Relaxed point defects in TeSr2Be2O3 (P-6)

Each is one defect in a periodic cell, named by the atoms that it adds and removes. Nearby atoms may have rearranged, and its site needn't be the most stable one. Unless it was free, the lattice is the bulk crystal's, which may come from another functional.

One O vacancy (Be16O23Sr16Te8, charge +2), loosely relaxed in r2SCAN:
63
Lattice="-4.8575 -8.4134 0 -9.715 0 0 0 0 -15.0023" pbc="T T T"
O -5.471 -4.199 -14.952
Be -9.699 -2.848 -14.951
Be -4.821 -2.812 -14.955
O -5.719 -1.543 -14.887
O -8.178 -2.682 -14.828
Be -7.083 -1.811 -14.343
Sr -9.52 -8.363 -13.227
Sr -5.143 -8.396 -13.154
Sr -7.285 -4.475 -13.157
Sr -2.441 -4.11 -13.178
Te -7.298 -1.324 -11.742
Te -9.745 -5.605 -11.258
Te -4.82 -5.622 -11.266
Te -2.459 -1.419 -11.215
Sr -4.906 -8.395 -9.255
Sr -9.753 -8.383 -9.23
Sr -7.304 -4.236 -9.216
Sr -2.46 -4.216 -9.198
O -12.792 -8.409 -7.584
O -8.218 -2.644 -7.559
O -7.956 -8.405 -7.51
Be -12.176 -7.004 -7.517
Be -7.326 -7.008 -7.506
O -5.799 -6.854 -7.528
O -10.653 -6.842 -7.499
O -8.212 -5.756 -7.488
O -3.368 -5.772 -7.472
Be -9.744 -5.597 -7.489
Be -4.898 -5.603 -7.491
O -10.37 -4.192 -7.478
O -5.524 -4.197 -7.486
Be -9.749 -2.79 -7.51
Be -4.881 -2.803 -7.496
O -3.356 -2.655 -7.477
O -5.784 -1.558 -7.549
O -0.923 -1.54 -7.51
Be -7.312 -1.403 -7.535
Be -2.461 -1.4 -7.492
Sr -9.76 -8.389 -5.766
Sr -4.87 -8.376 -5.788
Sr -7.341 -4.183 -5.744
Sr -2.449 -4.228 -5.748
Te -2.441 -1.399 -3.812
Te -9.694 -5.619 -3.681
Te -4.869 -5.57 -3.705
Te -7.349 -1.319 -3.696
Sr -2.417 -4.1 -1.865
Sr -0.178 -0.015 -1.932
Sr -7.262 -4.107 -1.77
Sr -4.831 -0.111 -1.825
Be -7.24 -7.019 -0.117
O -8.118 -5.775 -0.062
Be -9.628 -5.61 -0.096
Be -2.384 -1.428 -0.067
O -2.978 -0.011 -0.076
O -10.499 -6.939 -0.05
O -5.711 -6.891 -0.042
Be -11.87 -6.576 -0.006
O -13.047 -5.806 -0.002
Be -4.871 -5.607 -0.027
O -10.347 -4.253 -0.02
O -3.302 -2.658 -0.03
O -10.559 -1.576 -0.035

One O vacancy (Be16O23Sr16Te8, charge +1, atomic moments summing to 0.4 μB), loosely relaxed in r2SCAN:
63
Lattice="-4.8575 -8.4134 0 -9.715 0 0 0 0 -15.0023" pbc="T T T"
Be -12.061 -6.942 -14.995
O -13.056 -5.853 -14.999
Be -9.725 -2.801 -14.998
Be -4.823 -2.828 -14.997
O -8.196 -2.613 -14.991
Be -7.186 -1.527 -14.964
O -5.704 -1.548 -14.993
Sr -9.642 -8.402 -13.196
Sr -4.989 -8.408 -13.16
Sr -7.284 -4.245 -13.206
Sr -2.428 -4.204 -13.206
Te -7.298 -1.358 -11.364
Te -9.692 -5.606 -11.267
Te -4.856 -5.598 -11.267
Te -2.426 -1.42 -11.239
Sr -9.739 -8.397 -9.246
Sr -4.869 -8.399 -9.245
Sr -7.294 -4.182 -9.248
Sr -2.434 -4.209 -9.242
O -12.779 -8.404 -7.507
O -7.938 -8.402 -7.504
Be -12.155 -7.002 -7.504
Be -7.303 -7.004 -7.506
O -10.63 -6.851 -7.503
O -5.776 -6.855 -7.505
O -8.192 -5.753 -7.505
O -3.342 -5.763 -7.5
Be -9.725 -5.601 -7.504
Be -4.875 -5.604 -7.503
O -10.353 -4.194 -7.5
O -5.503 -4.197 -7.502
Be -9.733 -2.792 -7.504
Be -4.87 -2.8 -7.502
O -8.205 -2.641 -7.507
O -3.345 -2.647 -7.5
O -5.766 -1.552 -7.508
O -0.909 -1.544 -7.505
Be -7.297 -1.398 -7.505
Be -2.444 -1.395 -7.504
Sr -9.736 -8.401 -5.762
Sr -4.874 -8.395 -5.763
Sr -7.3 -4.184 -5.757
Sr -2.435 -4.209 -5.759
Te -2.423 -1.418 -3.766
Te -9.689 -5.602 -3.737
Te -4.86 -5.602 -3.738
Te -7.297 -1.355 -3.669
Sr -0.122 0 -1.851
Sr -12.142 -4.212 -1.798
Sr -7.287 -4.221 -1.792
Sr -4.807 -0.003 -1.807
Be -7.286 -7.021 -0.01
O -10.587 -6.895 -0.002
O -5.756 -6.893 -0.006
O -8.166 -5.769 -0.005
Be -9.692 -5.61 -0.005
Be -4.876 -5.634 -0.002
O -10.334 -4.211 -0.001
O -5.476 -4.214 0.001
O -3.303 -2.68 -0.002
O -10.59 -1.54 -0.003
Be -2.416 -1.42 -0.005
O -3.042 -0.011 -0.008

One Te vacancy (Be16O24Sr16Te7, charge +2), loosely relaxed in r2SCAN:
63
Lattice="-4.8575 -8.4134 0 -9.715 0 0 0 0 -15.0023" pbc="T T T"
Be -4.874 -2.813 -15.001
O -5.741 -6.877 -14.868
O -3.32 -5.742 -14.863
Be -4.858 -5.612 -14.905
O -5.508 -4.212 -14.861
Sr -11.968 -4.08 -13.384
Sr -7.476 -4.116 -13.365
Sr -9.703 -0.206 -13.373
Sr -9.718 -8.408 -13.31
Te -9.717 -5.609 -11.264
Te -7.259 -1.406 -11.261
Te -2.416 -1.378 -11.267
Sr -9.712 -8.406 -9.198
Sr -11.978 -4.087 -9.139
Sr -7.47 -4.106 -9.142
Sr -9.709 -0.209 -9.145
O -5.742 -6.875 -7.653
O -3.319 -5.742 -7.66
O -5.509 -4.213 -7.663
Be -4.857 -5.612 -7.62
O -12.774 -8.39 -7.45
O -7.913 -8.411 -7.466
Be -12.144 -6.992 -7.515
Be -7.272 -7.019 -7.521
O -10.618 -6.857 -7.463
O -8.161 -5.77 -7.457
Be -4.875 -2.815 -7.518
O -5.756 -1.562 -7.467
Be -9.693 -5.637 -7.4
O -10.294 -4.211 -7.407
O -3.349 -2.669 -7.446
O -8.205 -2.611 -7.41
O -0.929 -1.594 -7.415
Be -7.275 -1.375 -7.398
Be -2.464 -1.41 -7.399
Be -9.716 -2.802 -7.341
Sr -4.881 -8.381 -5.704
Sr -7.252 -4.196 -5.703
Sr -2.447 -4.238 -5.698
Sr -4.855 -0.002 -5.706
Te -9.679 -5.594 -3.75
Te -4.836 -5.607 -3.753
Te -7.281 -1.392 -3.759
Te -2.408 -1.424 -3.752
Sr -9.711 -8.41 -1.825
Sr -4.883 -8.376 -1.826
Sr -12.155 -4.234 -1.827
Sr -7.258 -4.211 -1.821
Be -9.719 -2.803 -0.176
O -12.779 -8.389 -0.065
O -7.911 -8.41 -0.05
O -10.619 -6.856 -0.054
O -8.162 -5.77 -0.061
Be -9.694 -5.635 -0.119
O -10.299 -4.211 -0.109
O -3.348 -2.668 -0.071
O -8.208 -2.608 -0.11
O -0.928 -1.592 -0.103
Be -7.276 -1.372 -0.119
Be -2.463 -1.409 -0.119
Be -12.145 -6.993 0
Be -7.271 -7.018 -0.001
O -5.757 -1.561 -0.05

One Te vacancy (Be16O24Sr16Te7, charge +1, atomic moments summing to 0.1 μB), relaxed in r2SCAN:
63
Lattice="-4.8575 -8.4134 0 -9.715 0 0 0 0 -15.0023" pbc="T T T"
O -5.752 -6.866 -14.951
Be -4.858 -5.611 -14.969
O -3.323 -5.755 -14.947
O -5.496 -4.207 -14.944
Sr -9.721 -8.407 -13.286
Sr -12.079 -4.157 -13.314
Sr -7.36 -4.166 -13.306
Sr -9.712 -0.075 -13.306
Te -9.701 -5.611 -11.26
Te -7.287 -1.404 -11.258
Te -2.426 -1.39 -11.261
Sr -9.723 -8.411 -9.229
Sr -12.08 -4.157 -9.201
Sr -7.358 -4.164 -9.21
Sr -9.711 -0.075 -9.206
O -5.752 -6.866 -7.567
O -3.323 -5.756 -7.572
Be -4.858 -5.611 -7.55
O -5.496 -4.207 -7.575
O -12.776 -8.403 -7.485
O -7.914 -8.41 -7.492
Be -12.144 -7.006 -7.51
Be -7.283 -7.013 -7.514
O -10.618 -6.857 -7.486
O -8.173 -5.763 -7.49
Be -9.706 -5.619 -7.463
O -10.329 -4.205 -7.47
Be -4.862 -2.807 -7.51
O -3.335 -2.66 -7.478
O -8.194 -2.641 -7.471
O -10.62 -1.569 -7.479
O -5.755 -1.562 -7.491
Be -7.282 -1.393 -7.462
Be -2.441 -1.405 -7.463
Be -9.715 -2.803 -7.445
Sr -4.866 -8.404 -5.734
Sr -12.145 -4.215 -5.732
Sr -7.275 -4.201 -5.731
Sr -4.856 -0.001 -5.727
Te -9.685 -5.602 -3.754
Te -4.837 -5.605 -3.755
Te -7.271 -1.393 -3.756
Te -2.405 -1.412 -3.755
Sr -9.712 -8.412 -1.798
Sr -4.869 -8.4 -1.791
Sr -12.146 -4.218 -1.794
Sr -7.276 -4.203 -1.793
Be -9.706 -5.619 -0.057
Be -9.716 -2.804 -0.074
Be -7.282 -1.393 -0.057
Be -2.441 -1.405 -0.057
O -12.776 -8.403 -0.035
O -7.915 -8.409 -0.028
Be -12.144 -7.005 -0.009
Be -7.283 -7.013 -0.005
O -10.619 -6.857 -0.034
O -8.173 -5.763 -0.03
O -10.33 -4.205 -0.05
Be -4.862 -2.807 -0.008
O -3.335 -2.66 -0.042
O -8.194 -2.64 -0.047
O -10.62 -1.57 -0.041
O -5.755 -1.561 -0.029

One Sr vacancy (Be16O24Sr15Te8, charge -2), loosely relaxed in r2SCAN:
63
Lattice="-4.8575 -8.4134 0 -9.715 0 0 0 0 -15.0023" pbc="T T T"
O -5.472 -4.199 -14.861
Be -4.859 -2.805 -14.861
O -3.343 -2.641 -14.861
O -5.757 -1.574 -14.865
O -10.631 -6.839 -14.777
O -8.194 -5.791 -14.778
Be -9.716 -5.609 -14.754
O -10.32 -4.201 -14.783
Sr -2.514 -4.295 -13.18
Sr -7.325 -4.087 -13.17
Sr -4.735 -0.03 -13.166
Te -4.881 -5.526 -11.157
Te -2.442 -1.463 -11.163
Te -7.189 -1.408 -11.16
Te -9.696 -5.604 -11.145
Sr -14.567 -8.407 -9.431
Sr -7.257 -4.183 -9.252
Sr -4.863 -0.032 -9.253
Sr -2.461 -4.187 -9.244
O -12.782 -8.407 -7.548
O -7.918 -8.409 -7.487
Be -12.152 -7.01 -7.514
Be -7.285 -7.015 -7.514
O -10.624 -6.856 -7.476
O -5.761 -6.864 -7.55
O -13.04 -5.762 -7.486
O -8.184 -5.771 -7.474
Be -9.717 -5.61 -7.501
Be -4.859 -5.611 -7.517
O -10.34 -4.2 -7.474
O -5.49 -4.201 -7.471
Be -9.713 -2.798 -7.512
Be -4.861 -2.803 -7.474
O -8.188 -2.655 -7.486
O -3.335 -2.652 -7.474
O -10.607 -1.554 -7.547
O -5.754 -1.558 -7.475
Be -7.29 -1.4 -7.516
Be -2.427 -1.402 -7.518
Sr -14.57 -8.41 -5.812
Sr -7.277 -4.207 -5.723
Sr -2.434 -4.188 -5.733
Sr -4.878 -0.003 -5.727
Te -4.766 -5.556 -3.838
Te -7.254 -1.49 -3.841
Te -2.487 -1.355 -3.833
Te -9.702 -5.603 -3.674
Sr -4.859 -8.411 -1.817
Sr -9.934 -8.393 -1.648
Sr -7.194 -4.403 -1.644
Sr -12.025 -4.033 -1.639
O -12.552 -8.398 -0.528
O -5.882 -6.673 -0.528
O -10.712 -1.757 -0.53
Be -12.148 -7.014 -0.055
Be -7.283 -7.016 -0.055
O -3.334 -5.767 -0.06
Be -4.869 -5.618 -0.091
Be -9.715 -2.799 -0.06
O -8.184 -2.645 -0.062
Be -7.286 -1.39 -0.095
Be -2.417 -1.409 -0.092
O -3.056 -0.005 -0.06

One Sr vacancy (Be16O24Sr15Te8, charge -1, atomic moments summing to 0.5 μB), loosely relaxed in r2SCAN:
63
Lattice="-4.8575 -8.4134 0 -9.715 0 0 0 0 -15.0023" pbc="T T T"
O -5.475 -4.203 -14.87
Be -4.855 -2.809 -14.873
O -3.339 -2.651 -14.874
O -5.756 -1.578 -14.872
O -10.647 -6.819 -14.807
O -8.199 -5.795 -14.79
Be -9.715 -5.602 -14.798
O -10.314 -4.195 -14.819
Sr -12.208 -4.361 -13.261
Sr -9.627 -8.398 -13.23
Sr -7.341 -4.075 -13.225
Te -9.685 -5.596 -11.15
Te -4.865 -5.503 -11.169
Te -2.577 -1.549 -11.197
Te -7.185 -1.383 -11.17
Sr -14.543 -8.403 -9.312
Sr -9.745 -8.38 -9.19
Sr -12.11 -4.246 -9.167
Sr -7.276 -4.19 -9.213
O -10.601 -1.551 -7.553
O -12.772 -8.405 -7.522
O -7.916 -8.412 -7.498
Be -12.15 -7.007 -7.46
Be -7.28 -7.019 -7.491
O -5.754 -6.866 -7.532
O -13.043 -5.766 -7.46
O -8.177 -5.776 -7.451
Be -4.861 -5.605 -7.475
O -5.49 -4.198 -7.468
Be -9.703 -2.792 -7.48
Be -4.851 -2.803 -7.47
O -3.322 -2.659 -7.483
O -8.18 -2.648 -7.473
O -5.741 -1.552 -7.47
Be -7.275 -1.401 -7.476
Be -2.425 -1.405 -7.497
O -10.625 -6.84 -7.435
Be -9.705 -5.603 -7.436
O -10.323 -4.193 -7.426
Sr -0.002 -0.001 -5.761
Sr -7.275 -4.214 -5.701
Sr -2.425 -4.18 -5.698
Sr -4.862 -0.005 -5.697
Te -4.774 -5.56 -3.84
Te -7.255 -1.49 -3.849
Te -2.488 -1.349 -3.842
Te -9.698 -5.607 -3.675
Sr -4.858 -8.409 -1.824
Sr -9.936 -8.401 -1.671
Sr -7.193 -4.407 -1.665
Sr -12.027 -4.021 -1.673
O -12.536 -8.403 -0.572
O -5.897 -6.671 -0.56
O -10.716 -1.748 -0.546
Be -12.156 -7.014 -0.106
Be -7.292 -7.02 -0.08
O -3.348 -5.776 -0.106
Be -4.881 -5.618 -0.132
Be -9.715 -2.792 -0.093
O -8.185 -2.641 -0.084
Be -7.28 -1.394 -0.128
Be -2.425 -1.413 -0.116
O -3.064 -0.009 -0.062

One Be vacancy (Be15O24Sr16Te8, charge -2), loosely relaxed in r2SCAN:
63
Lattice="-4.8575 -8.4134 0 -9.715 0 0 0 0 -15.0023" pbc="T T T"
Be -12.072 -7.045 -14.989
O -5.894 -6.968 -14.971
O -12.884 -5.822 -14.963
O -3.324 -2.616 -14.981
O -10.589 -1.528 -14.994
O -5.748 -1.454 -14.994
Be -7.29 -1.433 -14.999
Be -2.405 -1.387 -14.996
Sr -7.073 -4.35 -13.374
Sr -4.831 -8.201 -13.322
Sr -2.592 -4.292 -13.326
Sr -4.854 0 -13.256
Te -9.705 -5.605 -11.225
Te -7.248 -1.419 -11.218
Te -2.401 -1.377 -11.219
Te -4.832 -5.603 -11.085
Sr -9.718 -8.411 -9.269
Sr -12.13 -4.19 -9.263
Sr -7.305 -4.201 -9.275
Sr -9.709 -0.018 -9.27
O -12.775 -8.404 -7.5
O -7.921 -8.411 -7.501
Be -12.147 -7.003 -7.5
Be -7.28 -7.017 -7.503
O -10.618 -6.864 -7.503
O -5.754 -6.874 -7.503
O -13.034 -5.753 -7.5
O -8.178 -5.773 -7.505
Be -9.712 -5.618 -7.501
Be -4.859 -5.611 -7.502
O -10.337 -4.206 -7.499
O -5.505 -4.205 -7.502
Be -9.717 -2.806 -7.501
Be -4.869 -2.811 -7.502
O -3.341 -2.656 -7.5
O -8.194 -2.646 -7.505
O -10.619 -1.568 -7.502
O -5.754 -1.558 -7.502
Be -7.285 -1.397 -7.502
Be -2.438 -1.405 -7.501
Sr -7.31 -4.203 -5.737
Sr -2.42 -4.19 -5.731
Sr -9.716 -0.019 -5.729
Sr -4.861 0 -5.734
Te -4.845 -5.613 -3.917
Te -9.725 -5.608 -3.786
Te -7.26 -1.414 -3.787
Te -2.407 -1.384 -3.772
Sr -9.725 -8.41 -1.75
Sr -4.855 -8.193 -1.652
Sr -7.139 -4.309 -1.693
Sr -2.662 -4.309 -1.636
O -5.519 -4.033 -0.069
Be -7.36 -7.06 -0.002
O -10.537 -6.92 -0.001
O -8.223 -5.774 -0.021
Be -9.746 -5.595 -0.01
O -10.385 -4.196 -0.009
Be -9.718 -2.804 0
O -8.177 -2.69 0
Be -4.869 -2.718 -0.012
O -7.895 -0.023 -0.001
O -3.156 -0.04 -0.01

One interstitial O atom (Be16O25Sr16Te8, charge -2), loosely relaxed in r2SCAN:
65
Lattice="-4.8575 -8.4134 0 -9.715 0 0 0 0 -15.0023" pbc="T T T"
Be -12.152 -7.092 -14.974
Be -7.449 -6.968 -14.975
O -10.653 -6.903 -14.975
O -5.806 -6.829 -14.976
O -13.052 -5.826 -14.973
Be -9.4 -5.841 -14.976
Be -4.877 -5.617 -14.975
O -10.111 -4.341 -14.977
O -5.495 -4.209 -14.975
Be -9.575 -2.912 -14.976
Be -4.814 -2.824 -14.975
O -3.258 -2.81 -14.975
O -8.062 -2.715 -14.976
O -10.54 -1.712 -14.974
O -5.661 -1.541 -14.973
Be -2.374 -1.546 -14.974
Be -7.202 -1.426 -14.975
O -2.938 -0.154 -14.974
O -7.962 -0.063 -14.974
O -8.303 -6.242 -13.781
Sr -4.989 -8.392 -13.272
Sr -11.966 -4.35 -13.271
Sr -9.538 -8.254 -13.226
Sr -7.271 -4.27 -13.156
Te -4.834 -5.594 -11.188
Te -2.423 -1.418 -11.172
Te -7.302 -1.339 -11.214
Te -9.813 -5.512 -10.948
Sr -9.783 -8.364 -9.233
Sr -4.905 -8.376 -9.232
Sr -2.514 -4.15 -9.212
Sr -7.348 -4.141 -9.224
O -12.837 -8.362 -7.473
O -7.984 -8.348 -7.474
Be -12.196 -6.965 -7.474
Be -7.354 -6.949 -7.472
O -10.674 -6.828 -7.473
O -5.824 -6.816 -7.471
O -8.238 -5.699 -7.474
O -3.389 -5.73 -7.473
Be -9.785 -5.555 -7.473
Be -4.917 -5.571 -7.473
O -5.536 -4.156 -7.473
O -10.43 -4.147 -7.474
Be -9.796 -2.76 -7.474
Be -4.924 -2.751 -7.474
O -8.265 -2.602 -7.472
O -3.406 -2.578 -7.473
O -5.829 -1.518 -7.473
O -0.96 -1.5 -7.473
Be -7.358 -1.356 -7.474
Be -2.492 -1.338 -7.473
Sr -9.781 -8.364 -5.717
Sr -4.907 -8.374 -5.715
Sr -2.517 -4.151 -5.738
Sr -7.347 -4.145 -5.727
Te -9.812 -5.51 -4
Te -4.834 -5.596 -3.758
Te -2.42 -1.42 -3.772
Te -7.299 -1.344 -3.736
Sr -7.273 -4.272 -1.789
Sr -4.989 -8.395 -1.674
Sr -9.544 -8.26 -1.724
Sr -11.966 -4.353 -1.675
O -8.3 -6.238 -1.168

One interstitial O atom (Be16O25Sr16Te8, charge -1, atomic moments summing to 0.8 μB), relaxed in r2SCAN:
65
Lattice="-4.8575 -8.4134 0 -9.715 0 0 0 0 -15.0023" pbc="T T T"
Be -12.204 -7.07 -14.975
Be -7.445 -6.997 -14.984
O -10.703 -6.895 -14.978
O -5.853 -6.825 -14.983
Be -9.557 -5.767 -14.983
O -3.384 -5.811 -14.971
Be -4.918 -5.612 -14.975
O -10.223 -4.297 -14.978
O -5.526 -4.196 -14.972
Be -9.648 -2.883 -14.975
Be -4.849 -2.81 -14.971
O -3.306 -2.766 -14.972
O -8.126 -2.702 -14.974
O -10.586 -1.663 -14.972
O -5.721 -1.543 -14.971
Be -2.413 -1.507 -14.975
Be -7.263 -1.413 -14.972
O -3.01 -0.119 -14.981
O -7.996 -0.047 -14.974
O -8.368 -6.145 -13.875
Sr -4.982 -8.391 -13.263
Sr -12.047 -4.302 -13.263
Sr -9.606 -8.284 -13.244
Sr -7.252 -4.179 -13.155
Te -4.821 -5.594 -11.189
Te -2.416 -1.423 -11.189
Te -7.283 -1.342 -11.212
Te -9.732 -5.551 -11.051
Sr -9.741 -8.393 -9.233
Sr -4.876 -8.39 -9.241
Sr -7.296 -4.165 -9.218
Sr -2.464 -4.175 -9.215
O -12.799 -8.384 -7.473
O -7.94 -8.376 -7.473
Be -12.159 -6.989 -7.471
Be -7.31 -6.977 -7.474
O -10.632 -6.848 -7.466
O -5.781 -6.839 -7.472
O -8.197 -5.728 -7.472
O -3.343 -5.748 -7.472
Be -9.738 -5.584 -7.473
Be -4.875 -5.593 -7.473
O -10.379 -4.176 -7.466
O -5.498 -4.181 -7.473
Be -9.747 -2.783 -7.472
Be -4.881 -2.779 -7.473
O -8.219 -2.626 -7.472
O -3.36 -2.612 -7.469
O -5.785 -1.543 -7.474
O -0.918 -1.531 -7.474
Be -7.317 -1.376 -7.473
Be -2.45 -1.368 -7.473
Sr -9.738 -8.4 -5.716
Sr -4.876 -8.39 -5.709
Sr -7.293 -4.165 -5.73
Sr -2.464 -4.179 -5.729
Te -9.724 -5.561 -3.885
Te -4.823 -5.597 -3.757
Te -2.412 -1.428 -3.758
Te -7.284 -1.346 -3.74
Sr -7.244 -4.172 -1.788
Sr -4.979 -8.398 -1.686
Sr -9.617 -8.304 -1.705
Sr -12.052 -4.305 -1.679
O -8.38 -6.146 -1.107

One interstitial Te atom (Be16O24Sr16Te9, charge -2), relaxed in r2SCAN:
65
Lattice="-4.8575 -8.4134 0 -9.715 0 0 0 0 -15.0023" pbc="T T T"
O -13.04 -5.766 -14.982
O -3.326 -2.664 -14.983
O -10.613 -1.562 -14.97
O -7.924 -0.004 -14.989
Be -12.149 -7.018 -14.924
Be -2.43 -1.412 -14.941
Sr -7.293 -4.214 -13.387
Sr -4.921 -8.308 -13.16
Sr -12.019 -4.235 -13.152
Sr -4.907 -0.069 -13.189
Te -12.124 -7.112 -11.273
Te -8.565 -6.208 -11.271
Te -4.942 -4.486 -11.277
Te -8.568 -2.234 -11.271
Te -2.53 -1.436 -11.275
Sr -4.923 -8.306 -9.394
Sr -12.015 -4.234 -9.396
Sr -4.91 -0.076 -9.363
Sr -7.292 -4.212 -9.161
Be -12.148 -7.02 -7.627
O -13.04 -5.769 -7.568
O -3.326 -2.664 -7.568
O -10.612 -1.561 -7.581
O -5.768 -1.587 -7.552
Be -2.428 -1.413 -7.61
O -7.924 -0.006 -7.563
Be -7.299 -7.02 -7.51
O -10.619 -6.864 -7.531
O -5.771 -6.841 -7.541
Be -9.708 -5.626 -7.467
Be -4.851 -5.602 -7.491
O -10.321 -4.212 -7.544
Be -9.707 -2.799 -7.533
Be -4.85 -2.824 -7.525
Be -7.302 -1.41 -7.482
O -3.061 -0.008 -7.546
O -8.19 -5.791 -7.322
O -5.471 -4.208 -7.326
O -8.199 -2.644 -7.319
Sr -9.697 -8.396 -5.823
Sr -2.463 -4.215 -5.845
Sr -9.702 -0.043 -5.85
Sr -7.281 -4.209 -5.676
Te -4.799 -5.69 -3.773
Te -9.767 -5.602 -3.774
Te -2.407 -1.416 -3.773
Te -7.225 -1.347 -3.776
Sr -7.282 -4.208 -1.868
Sr -9.7 -8.397 -1.726
Sr -2.465 -4.221 -1.71
Sr -9.699 -0.042 -1.698
O -8.191 -5.789 -0.224
O -5.471 -4.207 -0.219
O -8.199 -2.642 -0.227
Be -9.71 -5.624 -0.083
Be -4.852 -5.602 -0.055
Be -7.302 -1.408 -0.067
Be -7.299 -7.018 -0.038
O -10.62 -6.862 -0.02
O -5.771 -6.842 -0.008
O -10.323 -4.21 -0.007
Be -9.707 -2.798 -0.016
Be -4.85 -2.823 -0.023
O -5.769 -1.585 0.001
O -3.061 -0.006 -0.004

One interstitial Te atom (Be16O24Sr16Te9, charge -1, atomic moments summing to 0.6 μB), relaxed in r2SCAN:
65
Lattice="-4.8575 -8.4134 0 -9.715 0 0 0 0 -15.0023" pbc="T T T"
Be -12.15 -7.028 -14.968
O -10.618 -6.884 -14.98
O -5.763 -6.879 -14.959
O -3.329 -2.688 -14.997
Be -2.441 -1.432 -14.978
O -3.074 -0.03 -14.969
Sr -7.295 -4.236 -13.409
Sr -12.004 -4.219 -13.242
Sr -9.704 -0.056 -13.249
Sr -4.972 -0.067 -13.188
Te -12.564 -6.795 -11.271
Te -9.147 -5.776 -11.273
Te -4.923 -4.385 -11.271
Te -7.59 -1.835 -11.271
Te -2.343 -1.315 -11.276
Sr -4.972 -0.065 -9.362
Sr -12.003 -4.216 -9.309
Sr -9.708 -0.053 -9.303
Sr -7.298 -4.236 -9.139
Be -12.151 -7.027 -7.584
O -10.62 -6.883 -7.569
O -5.763 -6.878 -7.591
O -3.331 -2.687 -7.553
Be -2.443 -1.431 -7.571
O -3.075 -0.029 -7.58
Be -7.293 -7.051 -7.53
O -13.041 -5.78 -7.516
Be -9.709 -5.649 -7.464
Be -4.856 -5.628 -7.487
O -10.322 -4.234 -7.468
Be -4.856 -2.845 -7.517
O -10.622 -1.597 -7.516
O -5.757 -1.598 -7.546
Be -7.286 -1.429 -7.472
O -7.909 -0.022 -7.519
O -8.186 -5.819 -7.357
Be -9.715 -2.829 -7.449
O -8.198 -2.661 -7.368
O -5.486 -4.233 -7.348
Sr -9.705 -8.411 -5.822
Sr -2.483 -4.222 -5.789
Sr -9.707 -0.029 -5.8
Sr -7.304 -4.237 -5.68
Te -4.841 -5.687 -3.78
Te -9.775 -5.634 -3.774
Te -7.247 -1.381 -3.774
Te -2.423 -1.403 -3.778
Sr -7.302 -4.239 -1.867
Sr -2.482 -4.221 -1.759
Sr -9.703 -8.41 -1.724
Sr -9.706 -0.029 -1.749
O -8.185 -5.82 -0.192
O -5.484 -4.233 -0.199
O -8.197 -2.662 -0.179
Be -9.708 -5.65 -0.083
Be -4.855 -5.63 -0.062
O -10.321 -4.235 -0.08
Be -9.714 -2.83 -0.1
Be -7.285 -1.43 -0.078
Be -7.293 -7.052 -0.017
O -13.04 -5.782 -0.034
Be -4.854 -2.846 -0.032
O -10.621 -1.598 -0.035
O -5.756 -1.599 -0.004
O -7.907 -0.023 -0.033

One interstitial Sr atom (Be16O24Sr17Te8, charge +2), loosely relaxed in r2SCAN:
65
Lattice="-4.8575 -8.4134 0 -9.715 0 0 0 0 -15.0023" pbc="T T T"
Be -9.725 -5.649 -14.967
Be -4.824 -5.598 -14.969
Be -7.323 -1.381 -14.981
O -12.828 -8.376 -14.866
O -10.63 -6.921 -14.848
O -12.986 -5.745 -14.844
Sr -2.409 -3.817 -13.358
Sr -4.545 -0.229 -13.372
Sr -0.335 -0.162 -13.371
Sr -7.291 -4.209 -13.302
Sr -12.127 -7.003 -12.451
Te -9.656 -5.598 -11.262
Te -4.877 -5.569 -11.266
Te -7.291 -1.433 -11.272
Te -2.418 -1.399 -11.161
Sr -7.286 -4.201 -9.163
Sr -2.431 -4.172 -9.17
Sr -4.835 -0.016 -9.159
Sr -0.028 -0.011 -9.159
O -12.78 -8.408 -7.475
Be -12.148 -7.011 -7.468
O -10.62 -6.859 -7.475
O -5.763 -6.852 -7.465
O -13.04 -5.763 -7.477
O -8.186 -5.765 -7.468
Be -9.719 -5.611 -7.452
O -10.347 -4.205 -7.469
O -5.491 -4.203 -7.463
O -8.193 -2.65 -7.463
O -5.761 -1.562 -7.469
O -7.915 -8.407 -7.445
Be -7.289 -7.008 -7.447
Be -4.857 -5.607 -7.448
Be -9.718 -2.807 -7.449
Be -4.864 -2.804 -7.446
O -3.339 -2.646 -7.444
O -10.617 -1.566 -7.449
Be -7.292 -1.399 -7.448
Be -2.432 -1.401 -7.422
Sr -9.724 -8.409 -5.705
Sr -4.858 -8.408 -5.706
Sr -12.143 -4.213 -5.694
Sr -7.291 -4.207 -5.694
Te -9.714 -5.612 -3.712
Te -4.83 -5.612 -3.712
Te -7.276 -1.389 -3.715
Te -2.416 -1.404 -3.704
Sr -14.568 -8.409 -1.836
Sr -9.73 -8.407 -1.841
Sr -12.149 -4.222 -1.847
Sr -7.29 -4.213 -1.806
Be -2.433 -1.403 -0.332
O -7.828 -8.391 -0.165
O -3.401 -2.58 -0.16
O -10.647 -1.655 -0.154
Be -12.149 -7.015 -0.077
Be -7.251 -6.97 -0.106
Be -9.703 -2.865 -0.104
Be -4.92 -2.796 -0.111
O -5.728 -6.845 -0.025
O -8.191 -5.778 -0.009
O -10.358 -4.245 -0.019
O -5.481 -4.205 -0.012
O -8.2 -2.648 -0.015
O -5.792 -1.541 -0.032
